Relaxed point defects in LuBi3O6 (R-3)

Each is one defect in a periodic cell, named by the atoms that it adds and removes. Nearby atoms may have rearranged, and its site needn't be the most stable one. Unless it was free, the lattice is the bulk crystal's, which may come from another functional.

One O vacancy (Bi18Lu6O35, charge +2), loosely relaxed in r2SCAN:
59
Lattice="5.1682 -8.9515 0 -5.1682 -8.9515 0 0 0 -10.9509" pbc="T T T"
Lu -4.999 -9.042 -10.803
O -1.304 -13.251 -10.262
O -0.638 -10.129 -10.257
O 1.836 -12.525 -10.238
O 0.753 -16.036 -10.052
O 3.62 -8.696 -9.462
Bi 0.892 -8.33 -9.536
Bi -2.666 -5.555 -9.525
Bi 1.461 -4.086 -9.533
O 0.69 -1.652 -9.505
Lu 0.03 -11.928 -9.101
O 1.559 -6.23 -8.863
O -0.687 -4.397 -8.751
Bi -0.962 -15.554 -8.73
Bi 3.61 -10.885 -8.695
Bi -2.498 -9.437 -8.611
O -0.948 -7.715 -8.493
O 0.707 -13.759 -7.995
O 1.373 -10.523 -8.015
O -1.725 -11.351 -7.887
Lu -0.085 -6.036 -7.327
O -0.343 -16.126 -6.718
O 3.926 -10.441 -6.627
O -3.135 -9.287 -6.526
O 0.793 -7.592 -5.993
O -1.851 -5.879 -6.011
Bi 0.883 -14.308 -5.915
Bi 1.62 -10.002 -5.907
O 0.988 -4.726 -5.851
Bi -2.375 -11.548 -5.816
Lu -5.145 -8.971 -5.497
O -0.975 -13.192 -5.106
Bi -1.685 -7.935 -5.09
Bi 2.335 -6.4 -5.069
Bi -0.882 -3.63 -5.085
O 1.815 -12.104 -5.014
O -0.713 -10.334 -5.03
O 0.501 -1.893 -4.362
O 3.259 -8.672 -4.335
O -3.814 -7.674 -4.289
Lu 0.093 -11.873 -3.675
O 1.584 -6.61 -3.086
O -1.482 -7.265 -2.894
O -0.601 -4.046 -2.912
O 1.146 -10.263 -2.436
Bi 2.577 -8.669 -2.318
Bi 0.783 -2.335 -2.292
O -1.657 -11.786 -2.197
Bi -3.481 -7.049 -2.214
O 0.721 -13.366 -2.146
Lu -0.032 -5.96 -1.802
O 4.298 -10.04 -1.512
Bi 2.486 -12.461 -1.355
Bi -0.941 -9.55 -1.365
Bi -1.557 -13.71 -1.328
O -3.274 -9.014 -1.26
O -2.033 -5.547 -0.752
O 1.314 -4.553 -0.696
O 0.334 -7.784 -0.632

One O vacancy (Bi18Lu6O35), loosely relaxed in r2SCAN:
59
Lattice="5.1682 -8.9515 0 -5.1682 -8.9515 0 0 0 -10.9509" pbc="T T T"
Lu 5.127 -8.928 -10.926
O -1.43 -12.914 -10.416
O 1.817 -12.442 -10.3
O -0.347 -10.069 -10.295
O 3.443 -8.73 -9.504
Bi 0.831 -8.353 -9.517
Bi -2.523 -5.492 -9.531
Bi 1.699 -4.018 -9.542
O 0.607 -1.575 -9.462
O -4.089 -7.702 -9.422
Lu 0.01 -11.904 -9.108
Bi 3.657 -10.877 -8.704
Bi -2.764 -9.293 -8.699
Bi -0.934 -15.724 -8.585
O -1.024 -7.424 -8.63
O 1.791 -6.03 -8.581
O -0.875 -4.383 -8.562
O 0.743 -13.676 -7.979
O -1.883 -11.72 -7.95
O 1.207 -10.391 -7.969
Lu -0.019 -5.972 -7.314
O 3.913 -10.342 -6.66
O -3.32 -9.267 -6.65
Bi 0.92 -14.168 -5.94
Bi -2.381 -11.606 -5.901
Bi 1.54 -9.993 -5.904
O 0.723 -7.586 -5.897
O -1.723 -5.802 -5.801
O 1.018 -4.645 -5.811
Lu 0.036 -0.114 -5.414
O -1.017 -13.284 -5.18
O -0.639 -10.389 -5.198
O 1.706 -12.211 -5.143
Bi 2.433 -6.388 -5.109
Bi -1.606 -7.896 -5.043
Bi -0.849 -3.673 -5.048
O 3.362 -8.494 -4.355
O -3.834 -7.673 -4.284
O 0.464 -1.833 -4.255
Lu 0.016 -11.929 -3.661
O 1.865 -6.449 -3.015
O -0.567 -4.158 -2.981
O -1.264 -7.456 -2.948
O -1.796 -11.858 -2.434
O 0.97 -10.416 -2.407
O 0.69 -13.487 -2.263
Bi 2.746 -8.508 -2.3
Bi -3.621 -7.105 -2.23
Bi 0.843 -2.338 -2.179
Lu 0.006 -5.973 -1.84
O -0.615 -16.392 -1.525
Bi -1.621 -13.791 -1.419
Bi 2.479 -12.42 -1.407
Bi -0.793 -9.521 -1.42
O -3.482 -9.161 -1.384
O 4.137 -10.394 -1.314
O 0.484 -7.808 -0.685
O -1.801 -5.412 -0.673
O 1.339 -4.611 -0.706

One O vacancy (Bi18Lu6O35, charge +1, atomic moments summing to 0.7 μB), loosely relaxed in r2SCAN:
59
Lattice="5.1682 -8.9515 0 -5.1682 -8.9515 0 0 0 -10.9509" pbc="T T T"
O -1.347 -13.227 -10.305
O 1.834 -12.433 -10.303
O -0.404 -10.108 -10.327
Bi 1.716 -4.045 -9.555
O 3.442 -8.652 -9.519
Bi 0.787 -8.388 -9.536
O -4.166 -7.611 -9.461
Bi -2.516 -5.458 -9.521
O 0.58 -1.535 -9.464
Lu 0.019 -11.912 -9.114
Bi 3.676 -10.894 -8.689
Bi -2.806 -9.26 -8.705
Bi -0.982 -15.753 -8.593
O -1.02 -7.42 -8.625
O 1.799 -6.046 -8.619
O -0.822 -4.334 -8.561
O 0.804 -13.638 -7.955
O -1.885 -11.641 -8
O 1.19 -10.385 -7.971
Lu -0.006 -5.977 -7.32
O 3.929 -10.336 -6.651
O -3.36 -9.191 -6.665
Bi 0.985 -14.109 -5.915
Bi -2.358 -11.612 -5.934
Bi 1.511 -9.976 -5.909
O 0.744 -7.594 -5.907
O -1.733 -5.775 -5.825
O 1.04 -4.687 -5.783
Lu 0.055 -0.179 -5.343
O -1.022 -13.25 -5.19
O -0.653 -10.376 -5.189
O 1.704 -12.229 -5.123
Bi -1.638 -7.885 -5.052
Bi 2.421 -6.396 -5.079
Bi -0.809 -3.692 -5.029
O 3.361 -8.541 -4.342
O -3.841 -7.662 -4.293
O 0.568 -1.884 -4.238
Lu -0.012 -11.921 -3.642
O -1.298 -7.424 -2.965
O 1.841 -6.403 -3.047
O -0.571 -4.149 -2.96
O -1.788 -11.826 -2.355
O 0.983 -10.412 -2.422
O 0.688 -13.491 -2.267
Bi 2.743 -8.58 -2.282
Bi -3.612 -7.089 -2.23
Bi 0.879 -2.351 -2.149
Lu 0.002 -5.982 -1.837
O -0.64 -16.346 -1.494
Bi -0.817 -9.528 -1.451
Bi -1.605 -13.853 -1.432
Bi 2.479 -12.432 -1.423
O 4.108 -10.33 -1.386
O -3.487 -9.163 -1.394
O 0.459 -7.817 -0.691
O -1.824 -5.424 -0.68
O 1.361 -4.633 -0.699
Lu 5.123 -8.922 -0.01

One O vacancy (Bi18Lu6O35, charge +2), loosely relaxed in HSE06:
59
Lattice="5.1682 -8.9515 0 -5.1682 -8.9515 0 0 0 -10.9509" pbc="T T T"
Lu -4.92 -9.012 -10.76
O -1.387 -13.198 -10.251
O 1.718 -12.618 -10.256
O -0.719 -10.118 -10.23
O 0.68 -15.917 -10.047
O 0.488 -1.924 -9.776
Bi 0.927 -8.414 -9.538
Bi -2.813 -5.563 -9.516
Bi 1.463 -4.1 -9.452
O 3.75 -8.721 -9.378
Lu -0.018 -11.939 -9.089
O 1.427 -6.316 -8.893
Bi -1.034 -15.624 -8.681
Bi 3.736 -11.07 -8.693
O -0.694 -4.329 -8.673
Bi -2.438 -9.386 -8.555
O -0.843 -7.963 -8.343
O 0.678 -13.756 -7.984
O 1.18 -10.422 -8.005
O -1.806 -11.34 -7.891
Lu -0.127 -6.077 -7.309
O -0.405 -16.194 -6.751
O -0.845 -1.788 -6.659
O -3.075 -9.214 -6.505
O -1.969 -6.01 -6.134
Bi 1.41 -10.005 -5.958
Bi 0.895 -14.221 -5.92
O 0.778 -7.545 -5.921
O 0.894 -4.641 -5.917
Bi -2.347 -11.563 -5.814
Lu -5.123 -8.946 -5.51
O 1.673 -12.151 -5.33
O -1.021 -13.171 -5.148
O -0.618 -10.375 -5.138
Bi -0.823 -3.512 -5.147
Bi -1.765 -7.88 -5.042
Bi 2.336 -6.412 -5.022
O 3.339 -8.476 -4.33
O 0.484 -1.907 -4.316
O -3.817 -7.731 -4.217
Lu 0.146 -11.916 -3.657
O 1.597 -6.511 -3.043
O -1.568 -7.003 -2.941
O 1.396 -10.386 -2.672
O -0.595 -3.902 -2.682
O 1.122 -13.468 -2.472
Bi 2.623 -8.7 -2.372
Bi 0.771 -2.304 -2.264
O -1.576 -11.936 -2.21
Bi -3.514 -6.89 -2.186
Lu -0.059 -5.95 -1.755
O 4.467 -9.785 -1.613
Bi 2.585 -12.445 -1.356
Bi -1.713 -13.78 -1.256
Bi -1.024 -9.496 -1.281
O -3.035 -8.817 -0.969
O -2.06 -5.522 -0.702
O 0.152 -7.789 -0.578
O 1.358 -4.594 -0.625

One O vacancy (Bi18Lu6O35, charge +1, atomic moments summing to 0.6 μB), loosely relaxed in HSE06:
59
Lattice="5.1682 -8.9515 0 -5.1682 -8.9515 0 0 0 -10.9509" pbc="T T T"
Lu -5.087 -9.024 -10.873
O -1.344 -13.278 -10.259
O 1.796 -12.523 -10.303
O -0.607 -10.141 -10.251
O 0.793 -16.13 -9.98
Bi -2.579 -5.507 -9.606
Bi 0.88 -8.311 -9.546
Bi 1.472 -4.122 -9.515
O 0.667 -1.588 -9.51
O 3.595 -8.726 -9.411
Lu 0.019 -11.947 -9.108
O 1.563 -6.233 -8.841
O -0.684 -4.451 -8.816
Bi -0.891 -15.549 -8.748
Bi 3.623 -10.819 -8.657
Bi -2.557 -9.439 -8.634
O -0.926 -7.708 -8.499
O 0.622 -13.766 -8
O -1.766 -11.357 -7.916
O 1.353 -10.586 -7.936
Lu -0.082 -6.024 -7.315
O -0.287 -16.095 -6.744
O 3.954 -10.389 -6.622
O -3.15 -9.332 -6.572
O -1.82 -5.879 -5.984
Bi 0.849 -14.3 -5.945
Bi 1.576 -10.052 -5.87
O 0.981 -4.627 -5.905
Bi -2.348 -11.508 -5.848
O 0.694 -7.496 -5.829
Lu -5.114 -8.933 -5.499
O -0.994 -13.238 -5.174
O -0.62 -10.389 -5.082
Bi -1.638 -7.863 -5.08
Bi -0.814 -3.609 -5.063
O 1.793 -12.024 -4.972
Bi 2.355 -6.368 -5.05
O 3.418 -8.409 -4.299
O -3.795 -7.587 -4.333
O 0.493 -1.854 -4.334
Lu 0.032 -11.972 -3.641
O -1.453 -7.204 -2.963
O 1.745 -6.41 -3.024
O -0.521 -4.074 -2.964
Bi 2.717 -8.515 -2.287
Bi -3.483 -7.057 -2.26
Bi 0.775 -2.294 -2.271
O 0.734 -13.506 -2.232
O -1.737 -11.87 -2.229
O 0.975 -10.613 -2.091
Lu -0.031 -5.947 -1.809
O 4.177 -10.183 -1.493
Bi 2.396 -12.391 -1.42
O -3.473 -9.079 -1.432
Bi -1.639 -13.791 -1.329
Bi -0.832 -9.641 -1.346
O -1.973 -5.549 -0.727
O 0.369 -7.814 -0.646
O 1.32 -4.603 -0.639

One O vacancy (Bi18Lu6O35), relaxed in HSE06:
59
Lattice="5.1682 -8.9515 0 -5.1682 -8.9515 0 0 0 -10.9509" pbc="T T T"
Lu -0.01 -0.067 -10.932
O -1.358 -13.284 -10.269
O 1.815 -12.489 -10.303
O -0.643 -10.106 -10.226
O 0.897 -16.309 -9.853
Bi -2.452 -5.533 -9.599
Bi 0.836 -8.234 -9.532
Bi 1.536 -4.12 -9.525
O 0.721 -1.548 -9.541
O 3.523 -8.789 -9.439
Lu -0.003 -11.95 -9.135
Bi -0.816 -15.543 -8.765
O 1.641 -6.205 -8.783
O -0.658 -4.45 -8.834
Bi -2.67 -9.457 -8.686
Bi 3.546 -10.799 -8.613
O -0.971 -7.446 -8.646
O 0.489 -13.752 -7.987
O -1.823 -11.39 -7.943
O 1.34 -10.617 -7.896
Lu -0.019 -5.947 -7.288
O -0.3 -16.085 -6.744
O 3.879 -10.285 -6.593
O -3.238 -9.436 -6.599
O 0.974 -4.456 -5.993
Bi 0.829 -14.282 -5.933
Bi -2.411 -11.474 -5.867
O -1.718 -5.782 -5.893
Bi 1.55 -10.061 -5.818
O 0.652 -7.452 -5.771
Lu -5.11 -8.911 -5.483
O -0.999 -13.359 -5.12
O -0.627 -10.404 -5.067
Bi -1.586 -7.801 -5.068
O 1.725 -12.033 -4.989
Bi 2.44 -6.376 -5.033
Bi -0.822 -3.613 -5.047
O 3.522 -8.202 -4.312
O -3.798 -7.492 -4.349
O 0.519 -1.804 -4.3
Lu -0.033 -12.035 -3.62
O -1.418 -7.253 -2.981
O 1.865 -6.283 -2.993
O -0.481 -4.163 -3.017
O 0.806 -13.622 -2.337
O -1.817 -11.934 -2.289
Bi 2.808 -8.444 -2.255
Bi -3.521 -7.055 -2.268
Bi 0.818 -2.293 -2.249
O 0.86 -10.822 -1.949
Lu -0.016 -5.961 -1.84
O 4.13 -10.304 -1.473
O -3.541 -9.17 -1.495
Bi -1.683 -13.882 -1.366
Bi 2.388 -12.373 -1.424
Bi -0.808 -9.643 -1.332
O 0.425 -7.843 -0.662
O -1.885 -5.603 -0.685
O 1.341 -4.704 -0.614

N in place of one O atom (Bi18Lu6NO35, charge -1), loosely relaxed in r2SCAN:
60
Lattice="5.1682 -8.9515 0 -5.1682 -8.9515 0 0 0 -10.9509" pbc="T T T"
Lu 0.011 -0.052 -10.934
O -1.379 -13.151 -10.349
O 1.834 -12.396 -10.283
O -0.535 -10.126 -10.27
Bi 1.608 -4.029 -9.565
O 3.491 -8.762 -9.469
Bi 0.821 -8.259 -9.525
O -4.1 -7.679 -9.471
Bi -2.467 -5.552 -9.525
O 0.755 -1.617 -9.515
Lu -0.003 -11.939 -9.101
Bi -0.926 -15.652 -8.755
O 1.7 -6.195 -8.829
Bi 3.568 -10.905 -8.709
Bi -2.754 -9.339 -8.674
O -1.001 -7.307 -8.733
O -0.763 -4.368 -8.716
O 0.586 -13.777 -8.034
O -1.867 -11.628 -7.911
O 1.364 -10.649 -7.929
Lu 0.033 -5.893 -7.3
O 3.987 -10.483 -6.655
N -0.749 -16.013 -6.613
O -3.331 -9.319 -6.619
O 1.241 -4.47 -6.144
Bi 0.695 -14.429 -6.005
O 0.786 -7.493 -5.954
O -1.713 -5.901 -5.963
Bi -2.448 -11.651 -5.881
Bi 1.581 -9.93 -5.88
Lu 5.132 -8.966 -5.513
O -0.968 -13.217 -5.127
O -0.465 -10.369 -5.135
Bi -1.639 -7.876 -5.074
Bi 2.511 -6.421 -5.092
Bi -0.97 -3.521 -5.076
O 2.039 -11.854 -4.736
O 3.3 -8.469 -4.294
O -3.843 -7.628 -4.337
O 0.267 -1.816 -4.273
Lu 0.121 -11.909 -3.671
O -1.355 -7.286 -2.999
O -0.558 -4.131 -2.991
O 1.845 -6.493 -2.882
O -1.647 -11.731 -2.28
O 0.634 -13.532 -2.22
Bi 2.684 -8.431 -2.221
Bi -3.568 -7.083 -2.245
Bi 0.778 -2.399 -2.235
O 1.005 -10.556 -2.128
Lu -0.028 -5.955 -1.812
O -0.687 -16.385 -1.406
Bi -1.564 -13.767 -1.442
Bi 2.439 -12.361 -1.389
Bi -0.855 -9.656 -1.377
O -3.476 -9.138 -1.415
O 4.184 -10.529 -1.221
O -1.882 -5.535 -0.663
O 1.248 -4.476 -0.707
O 0.51 -7.77 -0.635

N in place of one O atom (Bi18Lu6NO35, charge +1), loosely relaxed in r2SCAN:
60
Lattice="5.1682 -8.9515 0 -5.1682 -8.9515 0 0 0 -10.9509" pbc="T T T"
O 0.435 -15.893 -10.793
O -1.398 -13.343 -10.206
O 1.903 -12.525 -10.211
O -0.558 -10.069 -10.156
O -4.164 -10.593 -9.824
Bi -2.464 -5.521 -9.56
Bi 0.822 -8.424 -9.532
Bi 1.605 -4.055 -9.548
O 3.679 -8.831 -9.381
Lu 0.034 -12 -9.121
Bi -1.056 -15.513 -8.728
Bi -2.593 -9.514 -8.728
O -0.775 -4.538 -8.672
Bi 3.542 -10.881 -8.629
O -0.865 -7.51 -8.574
O 1.903 -6.114 -8.483
O 0.385 -13.806 -7.954
O -1.835 -11.383 -8.02
O 1.44 -10.632 -8.035
Lu 0.048 -6.016 -7.255
O -3.399 -9.546 -6.673
O -0.511 -16.107 -6.649
O 3.831 -10.344 -6.588
Bi 0.765 -14.427 -5.868
Bi -2.539 -11.432 -5.848
Bi 1.683 -10.018 -5.833
O -1.646 -5.76 -5.791
O 0.605 -7.576 -5.735
O 1.077 -4.684 -5.749
Lu 5.147 -8.978 -5.422
O -0.745 -10.351 -5.1
Bi -1.419 -7.967 -5.029
Bi 2.462 -6.241 -4.998
Bi -1.009 -3.785 -5.017
O -0.997 -13.478 -4.905
O 1.805 -12.031 -4.925
O 3.198 -8.893 -4.291
O -4.194 -7.369 -4.286
O 0.855 -1.775 -4.332
Lu -0.011 -11.922 -3.65
O -0.979 -7.63 -2.978
O -0.862 -4.315 -2.971
O 2.004 -6.168 -2.92
O -1.83 -11.508 -2.429
O 0.92 -10.302 -2.367
Bi 2.556 -8.772 -2.263
Bi -3.725 -6.92 -2.252
Bi 1.137 -2.239 -2.3
O 0.801 -13.447 -2.241
Lu 0.062 -5.993 -1.84
O -3.595 -9.149 -1.632
O 3.961 -10.232 -1.451
Bi -0.934 -9.443 -1.452
Bi -1.594 -13.929 -1.398
Bi 2.608 -12.475 -1.424
N -0.507 -15.984 -1.04
O 0.454 -7.791 -0.61
O -1.713 -5.418 -0.609
O 1.39 -4.733 -0.607
Lu -0.047 -0.15 -0.06

N in place of one O atom (Bi18Lu6NO35, charge +3, atomic moments summing to 1.5 μB), loosely relaxed in r2SCAN:
60
Lattice="5.1682 -8.9515 0 -5.1682 -8.9515 0 0 0 -10.9509" pbc="T T T"
Lu -4.946 -9.209 -10.87
O 0.287 -15.779 -10.656
O 1.78 -12.556 -10.304
O -1.509 -13.192 -10.225
O -0.678 -10.137 -10.245
O 0.681 -1.949 -9.683
Bi 0.874 -8.548 -9.558
Bi -2.607 -5.481 -9.584
Bi 1.519 -4.007 -9.467
O 3.905 -8.821 -9.268
Lu -0.021 -12.009 -9.124
O -0.82 -4.625 -8.804
Bi 3.632 -10.957 -8.627
Bi -2.484 -9.392 -8.605
O 1.74 -6.485 -8.65
Bi -1.26 -15.685 -8.516
O -0.778 -7.978 -8.288
O 1.314 -10.49 -8.067
O 0.708 -13.755 -7.99
O -1.849 -11.356 -7.961
Lu 0.022 -6.089 -7.261
O 4.097 -10.634 -6.598
O -3.23 -9.212 -6.61
O -0.966 -16.223 -6.493
O 0.966 -4.424 -6.159
O -1.789 -5.848 -6.017
Bi 0.949 -14.132 -5.92
Bi 1.443 -9.978 -5.933
Bi -2.447 -11.612 -5.848
O 0.773 -7.483 -5.706
Lu 0.012 -0.024 -5.468
O 1.668 -12.129 -5.28
O -1.009 -13.188 -5.194
O -0.606 -10.326 -5.178
Bi -0.843 -3.592 -5.187
Bi -1.679 -7.913 -5.127
Bi 2.524 -6.504 -4.895
O 0.543 -1.902 -4.38
O -3.794 -7.696 -4.304
O 3.295 -8.544 -4.192
Lu 0.042 -11.884 -3.676
O -1.362 -7.262 -2.976
O -0.492 -4.049 -2.877
O 1.926 -6.428 -2.729
O 1.021 -13.435 -2.488
O 1.236 -10.389 -2.528
O -1.772 -11.863 -2.389
Bi -3.409 -6.895 -2.309
Bi 0.827 -2.413 -2.344
Bi 2.595 -8.752 -2.187
Lu 0 -5.976 -1.78
Bi 2.566 -12.411 -1.452
O 4.328 -10.084 -1.521
Bi -1.797 -13.771 -1.364
Bi -1.044 -9.469 -1.353
O -3.116 -8.798 -0.988
N -0.439 -15.961 -0.753
O -1.953 -5.484 -0.761
O 0.123 -7.784 -0.55
O 1.289 -4.523 -0.626

N in place of one O atom (Bi18Lu6NO35, atomic moments summing to 0.8 μB), loosely relaxed in r2SCAN:
60
Lattice="5.1682 -8.9515 0 -5.1682 -8.9515 0 0 0 -10.9509" pbc="T T T"
Lu 5.114 -8.955 -10.927
O -1.326 -13.287 -10.298
O 1.875 -12.349 -10.268
O -0.44 -10.066 -10.241
O 3.377 -8.847 -9.589
Bi -2.38 -5.52 -9.556
O 0.675 -1.566 -9.582
Bi 0.812 -8.352 -9.506
O -4.135 -7.635 -9.516
Bi 1.677 -4.084 -9.529
Lu 0.002 -11.938 -9.118
Bi -0.812 -15.543 -8.716
Bi 3.542 -10.854 -8.685
Bi -2.767 -9.384 -8.745
O -1.022 -7.325 -8.695
O -0.704 -4.421 -8.658
O 1.828 -6.051 -8.548
O 0.459 -13.791 -7.993
O -1.896 -11.529 -8.006
O 1.312 -10.562 -7.938
Lu 0.036 -5.975 -7.282
O -0.492 -16.085 -6.663
O -3.386 -9.497 -6.678
O 3.804 -10.251 -6.618
Bi 0.876 -14.339 -5.888
Bi -2.516 -11.447 -5.918
O 0.621 -7.613 -5.872
Bi 1.64 -10.056 -5.846
O 1.053 -4.603 -5.821
O -1.597 -5.746 -5.733
Lu -0.001 -17.884 -5.45
Bi 2.488 -6.291 -5.075
O -0.973 -13.527 -4.98
O 1.696 -12.152 -5.03
O -0.752 -10.382 -5.048
Bi -1.416 -7.921 -5.033
Bi -0.876 -3.733 -5.041
O 3.306 -8.534 -4.336
O -4.011 -7.406 -4.323
O 0.703 -1.752 -4.288
Lu -0.057 -11.986 -3.654
O -0.919 -7.599 -3.011
O 1.99 -6.167 -2.991
O -0.591 -4.179 -2.993
O -1.876 -11.935 -2.368
Bi 2.743 -8.517 -2.281
Bi -3.761 -6.975 -2.25
O 0.693 -13.517 -2.198
O 0.914 -10.582 -2.223
Bi 0.894 -2.24 -2.239
Lu 0.026 -5.968 -1.864
O 4.058 -10.222 -1.506
O -3.591 -9.141 -1.512
N -0.705 -16.19 -1.449
Bi -1.637 -13.94 -1.427
Bi 2.44 -12.344 -1.404
Bi -0.8 -9.508 -1.413
O 0.445 -7.818 -0.627
O -1.727 -5.392 -0.644
O 1.439 -4.824 -0.616

N in place of one O atom (Bi18Lu6NO35, charge +2, atomic moments summing to 0.8 μB), loosely relaxed in r2SCAN:
60
Lattice="5.1682 -8.9515 0 -5.1682 -8.9515 0 0 0 -10.9509" pbc="T T T"
O 0.544 -15.932 -10.876
O -1.487 -13.194 -10.218
O 1.895 -12.529 -10.194
O -0.542 -10.048 -10.218
O -4.082 -10.758 -9.926
Bi -2.524 -5.478 -9.578
Bi 0.879 -8.5 -9.515
Bi 1.573 -3.96 -9.512
O 3.815 -8.886 -9.361
Lu 0.003 -11.973 -9.135
Bi -1.109 -15.546 -8.7
Bi -2.516 -9.412 -8.719
O -0.762 -4.664 -8.71
Bi 3.546 -10.898 -8.617
O 1.931 -6.281 -8.358
O -0.757 -7.85 -8.291
O 1.465 -10.537 -8.133
O 0.333 -13.79 -7.989
O -1.736 -11.219 -7.99
Lu 0.055 -6.084 -7.232
O -0.569 -16.093 -6.672
O -3.397 -9.477 -6.713
O 3.797 -10.334 -6.58
Bi 0.737 -14.408 -5.91
Bi -2.569 -11.384 -5.856
Bi 1.707 -9.983 -5.821
O -1.674 -5.746 -5.82
O 1.041 -4.685 -5.756
O 0.619 -7.549 -5.582
Lu 5.149 -8.951 -5.465
Bi -1.061 -3.813 -5.052
O -1.002 -13.429 -4.95
O 1.771 -12.013 -4.976
Bi -1.41 -7.998 -5.02
Bi 2.438 -6.166 -4.972
O -0.877 -10.321 -4.916
O 0.951 -1.688 -4.36
O 0.876 -16.268 -4.323
O 3.184 -8.989 -4.306
Lu -0.006 -11.945 -3.66
O -1.032 -7.594 -2.962
O -0.937 -4.308 -2.982
O 1.947 -6.027 -2.896
O 0.979 -10.303 -2.383
Bi -3.641 -6.85 -2.358
O 0.863 -13.477 -2.308
O -1.854 -11.866 -2.339
Bi 2.584 -8.81 -2.289
Bi 1.101 -2.219 -2.333
Lu 0.013 -5.97 -1.829
O -3.515 -9.162 -1.629
Bi 2.607 -12.467 -1.459
O 4.047 -10.194 -1.485
Bi -0.9 -9.408 -1.458
Bi -1.752 -13.846 -1.378
N -0.319 -16.054 -1.02
O 0.289 -7.771 -0.588
O -1.781 -5.409 -0.635
O 1.331 -4.635 -0.593
Lu 0.064 -0.245 -0.034

Pb in place of one Bi atom (Bi17Lu6O36Pb, charge -1), relaxed in r2SCAN:
60
Lattice="5.1682 -8.9515 0 -5.1682 -8.9515 0 0 0 -10.9509" pbc="T T T"
Lu 5.14 -8.966 -10.933
O -1.339 -13.233 -10.294
O 1.837 -12.384 -10.295
O -0.461 -10.121 -10.283
O 3.312 -8.907 -9.708
O -3.988 -7.685 -9.621
Bi 0.867 -8.31 -9.517
Bi -2.462 -5.576 -9.53
Bi 1.575 -4.06 -9.532
O 0.621 -1.585 -9.512
Lu 0.005 -11.94 -9.088
O 1.664 -6.152 -8.75
Pb -0.894 -15.547 -8.734
Bi 3.553 -10.879 -8.728
Bi -2.738 -9.318 -8.74
O -1.089 -7.38 -8.65
O -0.709 -4.436 -8.733
O 1.284 -10.523 -7.955
O 0.68 -13.698 -7.927
O -1.835 -11.629 -7.913
Lu -0.006 -5.974 -7.294
O 3.84 -10.227 -6.683
O -3.316 -9.324 -6.667
O -0.551 -15.971 -6.499
Bi 0.815 -14.269 -5.888
Bi -2.419 -11.524 -5.888
Bi 1.611 -10.014 -5.887
O 0.721 -7.528 -5.875
O 1.044 -4.562 -5.926
O -1.689 -5.785 -5.841
Lu 0.002 -17.87 -5.496
O -1.025 -13.254 -5.085
O -0.661 -10.349 -5.079
Bi 2.455 -6.397 -5.051
Bi -0.846 -3.645 -5.08
O 1.773 -12.061 -5.008
Bi -1.587 -7.869 -5.045
O 3.318 -8.487 -4.305
O -3.812 -7.626 -4.284
O 0.445 -1.797 -4.319
Lu 0.031 -11.911 -3.658
O -1.283 -7.38 -2.965
O 1.866 -6.425 -2.959
O -0.525 -4.184 -3.034
Bi 0.825 -2.303 -2.27
O 0.675 -13.502 -2.216
O -1.681 -11.738 -2.224
O 1.025 -10.529 -2.225
Bi 2.751 -8.511 -2.234
Bi -3.575 -7.108 -2.218
Lu 0.007 -5.969 -1.82
O -0.648 -16.346 -1.461
O 4.156 -10.357 -1.452
O -3.496 -9.191 -1.467
Bi -1.592 -13.788 -1.401
Bi 2.432 -12.397 -1.398
Bi -0.806 -9.615 -1.389
O -1.842 -5.508 -0.665
O 1.307 -4.578 -0.665
O 0.527 -7.791 -0.636

Pb in place of one Bi atom (Bi17Lu6O36Pb, charge +1), loosely relaxed in r2SCAN:
60
Lattice="5.1682 -8.9515 0 -5.1682 -8.9515 0 0 0 -10.9509" pbc="T T T"
O 1.787 -12.471 -10.289
O -0.567 -10.141 -10.292
O -1.249 -13.676 -10.173
O 0.898 -16.174 -9.698
Bi 0.781 -8.37 -9.586
O 3.507 -8.585 -9.46
Bi -2.467 -5.57 -9.539
Bi 1.58 -4.076 -9.538
O 0.658 -1.451 -9.483
Lu -0.015 -11.976 -9.135
O -0.941 -7.301 -8.765
Pb -0.955 -15.505 -8.718
Bi 3.621 -10.779 -8.728
Bi -2.726 -9.449 -8.653
O -0.546 -4.339 -8.747
O 1.947 -6.092 -8.598
O -1.882 -11.412 -7.985
O 1.296 -10.631 -7.996
O 0.325 -13.78 -7.929
Lu 0.045 -5.944 -7.288
O -0.604 -16.063 -6.66
O 3.872 -10.385 -6.663
O -3.355 -9.45 -6.618
Bi 0.754 -14.301 -5.888
Bi -2.469 -11.506 -5.855
Bi 1.541 -10.105 -5.911
O 0.649 -7.534 -5.856
O -1.663 -5.753 -5.9
O 1.027 -4.559 -5.857
Lu 5.134 -8.958 -5.476
O 1.67 -12.145 -5.075
O -0.692 -10.386 -5.064
Bi -1.575 -7.839 -5.087
O -1.057 -13.371 -5.011
Bi 2.422 -6.415 -5.034
Bi -0.855 -3.672 -5.032
O -3.889 -7.549 -4.36
O 3.275 -8.548 -4.334
O 0.557 -1.802 -4.284
Lu -0.023 -11.974 -3.625
O -1.315 -7.336 -3.02
O -0.522 -4.142 -2.951
O 1.883 -6.386 -2.943
Bi 2.712 -8.576 -2.257
Bi -3.574 -7.046 -2.285
O 0.705 -13.552 -2.235
O -1.713 -11.766 -2.166
O 1.016 -10.606 -2.209
Bi 0.815 -2.304 -2.212
Lu -0.012 -5.991 -1.814
O -0.727 -16.303 -1.504
Bi -1.606 -13.954 -1.406
Bi 2.406 -12.396 -1.396
O 4.138 -10.267 -1.375
Bi -0.883 -9.663 -1.445
O -3.455 -9.124 -1.394
O 0.498 -7.832 -0.674
O -1.885 -5.583 -0.642
O 1.336 -4.691 -0.622
Lu 0.012 -17.778 -0.02
